Relaxed structures from a DFT study of the recoil ejection of SiH2 from the surface of Si(111), with one H on each top Si atom, then modified (added H: 10.4 per nm²)

They can include metastable forms, forms that only their symmetry keeps from distorting, and reference structures, such as a clean host or a free molecule. Many lattices were held, and may come from another functional. Learned potentials proposed many of the starting structures, and made any amorphous part.

A slab (30 H and 54 Si atoms), relaxed in r2SCAN with the first 27 atoms held:
84
Lattice="11.531 0 0 -5.7655 9.9861 0 0 0 27.5" pbc="T T F"
H 1.922 1.11 2
H 5.765 1.11 2
H 9.609 1.11 2
H 0 4.438 2
H 3.844 4.438 2
H 7.687 4.438 2
H -1.922 7.767 2
H 1.922 7.767 2
H 5.766 7.767 2
Si 1.922 1.11 3.496
Si 5.765 1.11 3.496
Si 9.609 1.11 3.496
Si 0 4.438 3.496
Si 3.844 4.438 3.496
Si 7.687 4.438 3.496
Si -1.922 7.767 3.496
Si 1.922 7.767 3.496
Si 5.766 7.767 3.496
Si 0 0 4.28
Si 3.844 0 4.28
Si 7.687 0 4.28
Si -1.922 3.329 4.28
Si 1.922 3.329 4.28
Si 5.766 3.329 4.28
Si -3.844 6.657 4.28
Si 0 6.657 4.28
Si 3.844 6.657 4.28
Si 3.853 0.008 6.608
Si 7.692 0.006 6.639
Si 11.528 0.001 6.636
Si 1.931 3.337 6.608
Si 5.771 3.335 6.64
Si 9.606 3.33 6.637
Si 0.009 6.665 6.608
Si 3.849 6.664 6.639
Si 7.684 6.658 6.637
Si 0.015 2.23 7.373
Si 3.841 2.22 7.394
Si 7.687 2.222 7.447
Si 1.919 5.549 7.395
Si -1.907 5.559 7.373
Si 5.765 5.551 7.447
Si -3.828 8.888 7.373
Si -0.003 8.878 7.395
Si 3.843 8.879 7.447
H 0.057 2.254 8.86
H -1.865 5.583 8.86
H -3.787 8.912 8.86
Si 3.766 2.178 9.734
Si 1.844 5.506 9.734
Si -0.078 8.835 9.734
Si 7.609 2.179 9.81
Si 5.688 5.507 9.81
Si 3.766 8.836 9.809
H 2.527 1.463 10.164
H 0.605 4.792 10.165
H -1.317 8.121 10.165
Si 5.663 1.054 10.513
Si 3.741 4.383 10.513
Si 1.819 7.711 10.513
H -0.875 1.717 10.691
H -2.796 5.046 10.69
H -4.719 8.375 10.691
Si 9.369 0.975 10.799
Si 7.448 4.305 10.799
Si 5.525 7.633 10.799
H 5.658 1.051 12.005
H 3.737 4.379 12.005
H 1.815 7.709 12.005
Si 9.001 0.766 13.106
Si 7.082 4.095 13.105
Si 5.157 7.423 13.105
H 7.733 0.038 13.381
H 5.816 3.365 13.383
H 3.893 6.689 13.381
H 0.52 0.308 13.675
H -1.397 3.638 13.66
H -3.32 6.969 13.661
Si 8.882 2.915 14.012
Si 6.959 6.245 14.013
Si 5.031 9.569 14.017
H 8.783 2.858 15.496
H 6.859 6.186 15.496
H 4.924 9.507 15.5
